Relaxed surfaces of PdSb (P63/mmc)

Miller indices refer to the conventional cell with roughly a = 4.1 Å, c = 5.6 Å. A slab's termination, or an adsorbate's site, needn't be the most stable one. Unless it was free, the lattice is the bulk crystal's, which may come from another functional.

A (10-10) slab with O added as an adsorbate (1 O, 12 Pd and 12 Sb atoms), relaxed in RPBE with the first 16 atoms held:
25
Lattice="4.1749 5.7423 0 -4.1749 5.7423 0 0 0 23.9216" pbc="T T F"
Sb 0 4.307 6.096
Sb 0 10.049 6.096
Pd -2.087 2.899 7.234
Pd 2.087 2.899 7.234
Pd -2.087 5.715 7.234
Pd 2.087 5.715 7.234
Sb 0 1.436 8.211
Sb 0 7.178 8.211
Sb -2.087 4.307 9.591
Sb 2.087 4.307 9.591
Pd 0 0 10.711
Pd 0 2.871 10.711
Pd 0 5.742 10.711
Pd 0 8.613 10.711
Sb -2.087 7.178 11.831
Sb 2.087 7.178 11.831
Sb 0 4.342 13.067
Sb 0 9.924 13.185
Pd -2.058 2.869 14.194
Pd 2.058 2.869 14.194
Pd -2.024 5.758 14.208
Pd 2.024 5.758 14.208
O 0 2.549 15.345
Sb 0 7.273 15.301
Sb 0 0.613 15.683

A (10-10) slab with O added as an adsorbate (1 O, 12 Pd and 12 Sb atoms), relaxed in RPBE with the first 16 atoms held:
25
Lattice="4.1749 5.7423 0 -4.1749 5.7423 0 0 0 23.9216" pbc="T T F"
Sb 0 4.307 6.096
Sb 0 10.049 6.096
Pd -2.087 2.899 7.234
Pd 2.087 2.899 7.234
Pd -2.087 5.715 7.234
Pd 2.087 5.715 7.234
Sb 0 1.436 8.211
Sb 0 7.178 8.211
Sb -2.087 4.307 9.591
Sb 2.087 4.307 9.591
Pd 0 0 10.711
Pd 0 2.871 10.711
Pd 0 5.742 10.711
Pd 0 8.613 10.711
Sb -2.087 7.178 11.831
Sb 2.087 7.178 11.831
Sb 0 4.307 13.121
Sb 0 10.049 13.174
Pd -2.097 5.773 14.154
Pd 2.097 5.773 14.154
Pd -2.078 8.583 14.154
Pd 2.078 8.583 14.154
Sb 0 2.456 15.788
Sb 0 6.158 15.788
O 0 4.307 16.641

A (10-10) slab with O added as an adsorbate (1 O, 12 Pd and 12 Sb atoms), relaxed in RPBE with the first 16 atoms held:
25
Lattice="4.1749 5.7423 0 -4.1749 5.7423 0 0 0 23.9216" pbc="T T F"
Sb 0 4.307 6.096
Sb 0 10.049 6.096
Pd -2.087 2.899 7.234
Pd 2.087 2.899 7.234
Pd -2.087 5.715 7.234
Pd 2.087 5.715 7.234
Sb 0 1.436 8.211
Sb 0 7.178 8.211
Sb -2.087 4.307 9.591
Sb 2.087 4.307 9.591
Pd 0 0 10.711
Pd 0 2.871 10.711
Pd 0 5.742 10.711
Pd 0 8.613 10.711
Sb -2.087 7.178 11.831
Sb 2.087 7.178 11.831
Sb -0.006 4.359 13.174
Sb -0.006 10.006 13.172
Pd -2.085 5.771 14.194
Pd 2.074 5.772 14.193
Pd -2.085 8.592 14.187
Pd 2.074 8.592 14.186
Sb -0.006 1.445 15.347
Sb -0.006 7.184 15.345
O -0.016 1.491 17.198

A (10-10) slab (12 Pd and 12 Sb atoms), relaxed in RPBE with the first 16 atoms held:
24
Lattice="4.1749 5.7423 0 -4.1749 5.7423 0 0 0 23.9216" pbc="T T F"
Sb 0 4.307 6.096
Sb 0 10.049 6.096
Pd -2.087 2.899 7.234
Pd 2.087 2.899 7.234
Pd -2.087 5.715 7.234
Pd 2.087 5.715 7.234
Sb 0 1.436 8.211
Sb 0 7.178 8.211
Sb -2.087 4.307 9.591
Sb 2.087 4.307 9.591
Pd 0 0 10.711
Pd 0 2.871 10.711
Pd 0 5.742 10.711
Pd 0 8.613 10.711
Sb -2.087 7.178 11.831
Sb 2.087 7.178 11.831
Sb 0 4.307 13.227
Sb 0 10.056 13.203
Pd -2.102 5.775 14.184
Pd 2.102 5.775 14.184
Pd -2.069 8.587 14.184
Pd 2.069 8.587 14.184
Sb 0 1.467 15.321
Sb 0 7.154 15.33

A (10-10) slab with OH added as an adsorbate (1 H, 1 O, 12 Pd and 12 Sb atoms), relaxed in RPBE with the first 16 atoms held:
26
Lattice="4.1749 5.7423 0 -4.1749 5.7423 0 0 0 23.9216" pbc="T T F"
Sb 0 4.307 6.096
Sb 0 10.049 6.096
Pd -2.087 2.899 7.234
Pd 2.087 2.899 7.234
Pd -2.087 5.715 7.234
Pd 2.087 5.715 7.234
Sb 0 1.436 8.211
Sb 0 7.178 8.211
Sb -2.087 4.307 9.591
Sb 2.087 4.307 9.591
Pd 0 0 10.711
Pd 0 2.871 10.711
Pd 0 5.742 10.711
Pd 0 8.613 10.711
Sb -2.087 7.178 11.831
Sb 2.087 7.178 11.831
Sb 0.001 4.344 13.15
Sb 0.005 10.098 13.111
Pd 2.021 8.65 14.093
Pd -2.012 8.651 14.09
Pd -2.075 5.81 14.241
Pd 2.078 5.808 14.239
Sb 0.003 7.27 15.284
Sb 0.001 0.428 15.861
O -0.001 2.469 16.237
H -0.016 2.617 17.199
